Relaxed structures: Fm-3m Ag(100) on Pm-3m RbMnF3(100)

4 cells of Ag(100) on 1 of RbMnF3(100), with [01-1] along [011]; the film is strained by +2.9% and +2.9% in the plane and −4.0% along its normal. The learned potential PET-MAD placed the film on the substrate, for up to three pairs of terminations. DFT then relaxed up to 6 Å on each side of the interface, with the rest of the substrate held and the rest of the film rigid, and the same atoms of each slab alone.

The interface (24 Ag, 30 F, 10 Mn and 10 Rb atoms), relaxed in r2SCAN+rVV10:
74
Lattice="5.9398 0 0 0 5.9398 0 0 0 44.8" pbc="T T F"
Rb 2.974 0.003 7.232
F 5.937 0.001 7.177
Rb -0.001 2.969 7.233
F 2.97 2.969 7.178
Mn 2.968 2.968 9.138
Mn 5.939 5.938 9.138
F 1.486 1.484 9.158
F 4.454 1.485 9.158
F 1.483 4.454 9.157
F 4.457 4.453 9.159
Rb 2.969 0.001 11.179
F 2.97 2.97 11.157
Rb 5.939 2.97 11.181
F 0 5.939 11.156
Mn 0 0 13.159
F 1.485 1.485 13.159
F 4.455 1.485 13.159
Mn 2.97 2.97 13.159
F 1.485 4.455 13.159
F 4.455 4.455 13.159
F 0 0 15.259
Rb 2.97 0 15.259
Rb 0 2.97 15.259
F 2.97 2.97 15.259
Mn 0 0 17.359
F 1.485 1.485 17.359
F 4.455 1.485 17.359
Mn 2.97 2.97 17.359
F 1.485 4.455 17.359
F 4.455 4.455 17.359
F 0 0 19.459
Rb 2.97 0 19.459
Rb 0 2.97 19.459
F 2.97 2.97 19.459
Mn 0 0 21.559
F 1.485 1.485 21.55
F 4.455 1.485 21.55
Mn 2.97 2.97 21.559
F 1.485 4.455 21.55
F 4.455 4.455 21.55
Rb 2.97 0.001 23.619
Rb 0 2.971 23.619
F 0 0.001 23.666
F 2.97 2.971 23.666
F 1.484 1.487 25.627
F 4.455 1.486 25.627
F 1.485 4.457 25.627
F 4.454 4.457 25.627
Mn 0 0.002 25.75
Mn 2.97 2.971 25.75
Ag 1.477 1.51 28.199
Ag 4.446 1.51 28.199
Ag 1.475 4.48 28.199
Ag 4.447 4.48 28.199
Ag 2.961 0.025 30.136
Ag 5.931 0.025 30.114
Ag 2.961 2.995 30.114
Ag 5.931 2.995 30.136
Ag 1.476 1.511 32.101
Ag 4.446 1.51 32.101
Ag 1.476 4.48 32.101
Ag 4.446 4.48 32.101
Ag 2.961 0.026 34.063
Ag 5.931 0.026 34.063
Ag 2.961 2.996 34.063
Ag 5.931 2.996 34.063
Ag 1.474 1.509 36.032
Ag 4.443 1.509 36.032
Ag 1.474 4.479 36.032
Ag 4.443 4.479 36.032
Ag 2.957 0.026 37.95
Ag 5.927 0.026 37.95
Ag 2.957 2.996 37.95
Ag 5.927 2.996 37.95

The strained slab of Fm-3m Ag(100) alone (24 Ag atoms), relaxed in r2SCAN+rVV10:
24
Lattice="5.9398 0 0 0 5.9398 0 0 0 23.04" pbc="T T F"
Ag 1.471 1.523 6.657
Ag 4.441 1.523 6.657
Ag 1.471 4.493 6.657
Ag 4.441 4.493 6.657
Ag 2.958 0.037 8.575
Ag 5.928 0.037 8.575
Ag 2.958 3.007 8.575
Ag 5.928 3.007 8.575
Ag 1.474 1.521 10.543
Ag 4.444 1.521 10.543
Ag 1.474 4.491 10.543
Ag 4.444 4.491 10.543
Ag 2.96 0.036 12.496
Ag 5.929 0.036 12.496
Ag 2.96 3.006 12.496
Ag 5.929 3.006 12.496
Ag 1.472 1.52 14.465
Ag 4.442 1.52 14.465
Ag 1.472 4.49 14.465
Ag 4.442 4.49 14.465
Ag 2.956 0.037 16.383
Ag 5.926 0.037 16.383
Ag 2.956 3.007 16.383
Ag 5.926 3.007 16.383

The interface (24 Ag, 30 F, 10 Mn and 10 Rb atoms), relaxed in r2SCAN+rVV10:
74
Lattice="5.9398 0 0 0 5.9398 0 0 0 44.8" pbc="T T F"
F 4.606 1.336 6.907
F 1.64 1.644 6.908
F 4.3 4.301 6.907
F 1.327 4.615 6.906
Mn 2.978 2.962 7.017
Mn 5.931 5.936 7.016
Rb 2.966 0 8.929
Rb 0.004 2.971 8.929
F 5.935 0 9.019
F 2.972 2.969 9.021
F 1.486 1.484 11
F 4.451 1.486 11.001
Mn 2.969 2.968 11.015
F 1.484 4.454 11
F 4.456 4.455 11.001
Mn 5.937 5.938 11.015
F 0 0 13.006
Rb 2.97 0 13.006
Rb 0 2.97 13.006
F 2.97 2.97 13.006
Mn 0 0 15.106
F 1.485 1.485 15.106
F 4.455 1.485 15.106
Mn 2.97 2.97 15.106
F 1.485 4.455 15.106
F 4.455 4.455 15.106
F 0 0 17.206
Rb 2.97 0 17.206
Rb 0 2.97 17.206
F 2.97 2.97 17.206
Mn 0 0 19.307
F 1.485 1.485 19.307
F 4.455 1.485 19.307
Mn 2.97 2.97 19.307
F 1.485 4.455 19.307
F 4.455 4.455 19.307
Rb 2.97 0.001 21.328
Rb 0.001 2.97 21.328
F 0.001 0.002 21.369
F 2.971 2.97 21.369
Mn 0.002 0.002 23.442
F 1.487 1.487 23.37
F 4.456 1.486 23.369
Mn 2.972 2.972 23.442
F 1.486 4.455 23.369
F 4.457 4.457 23.368
Rb 2.971 0 25.281
Rb 5.939 2.971 25.281
F 0.007 0.005 25.499
F 2.979 2.977 25.499
Ag 0.06 0.046 28.153
Ag 3.03 3.016 28.152
Ag 3.034 0.049 28.374
Ag 0.064 3.019 28.373
Ag 1.547 1.532 30.183
Ag 4.518 1.533 30.183
Ag 1.548 4.503 30.183
Ag 4.517 4.502 30.183
Ag 0.063 0.048 32.143
Ag 3.033 3.017 32.143
Ag 3.033 0.048 32.155
Ag 0.063 3.018 32.155
Ag 1.548 1.533 34.117
Ag 4.518 1.533 34.117
Ag 1.548 4.503 34.117
Ag 4.518 4.503 34.117
Ag 0.061 0.046 36.086
Ag 3.031 0.046 36.086
Ag 0.061 3.016 36.086
Ag 3.031 3.016 36.086
Ag 1.545 1.533 38.004
Ag 4.514 1.533 38.004
Ag 1.545 4.503 38.004
Ag 4.514 4.503 38.004

The slab of Pm-3m RbMnF3(100) alone (30 F, 10 Mn and 10 Rb atoms), relaxed in r2SCAN+rVV10:
50
Lattice="5.9398 0 0 0 5.9398 0 0 0 32" pbc="T T F"
F 4.606 1.336 6.809
F 1.64 1.644 6.81
F 4.3 4.301 6.809
F 1.327 4.615 6.808
Mn 2.978 2.962 6.919
Mn 5.931 5.936 6.918
Rb 2.966 0 8.831
Rb 0.004 2.971 8.831
F 5.935 0 8.921
F 2.972 2.969 8.923
F 1.486 1.484 10.902
F 4.451 1.486 10.903
Mn 2.969 2.968 10.917
F 1.484 4.454 10.902
F 4.456 4.455 10.903
Mn 5.937 5.938 10.917
F 0 0 12.909
Rb 2.97 0 12.909
Rb 0 2.97 12.909
F 2.97 2.97 12.909
Mn 0 0 15.009
F 1.485 1.485 15.009
F 4.455 1.485 15.009
Mn 2.97 2.97 15.009
F 1.485 4.455 15.009
F 4.455 4.455 15.009
F 0 0 17.109
Rb 2.97 0 17.109
Rb 0 2.97 17.109
F 2.97 2.97 17.109
Mn 0 0 19.209
F 1.485 1.485 19.209
F 4.455 1.485 19.209
Mn 2.97 2.97 19.209
F 1.485 4.455 19.209
F 4.455 4.455 19.209
Rb 2.971 0 21.25
Rb 0.001 2.97 21.25
F 0.001 0 21.281
F 2.971 2.97 21.281
F 1.487 1.485 23.322
F 4.457 1.485 23.322
F 1.487 4.454 23.322
F 4.457 4.454 23.322
Mn 0.002 0 23.371
Mn 2.972 2.97 23.371
Rb 2.972 0 25.309
Rb 0.002 2.97 25.309
F 0.003 0 25.434
F 2.973 2.97 25.434
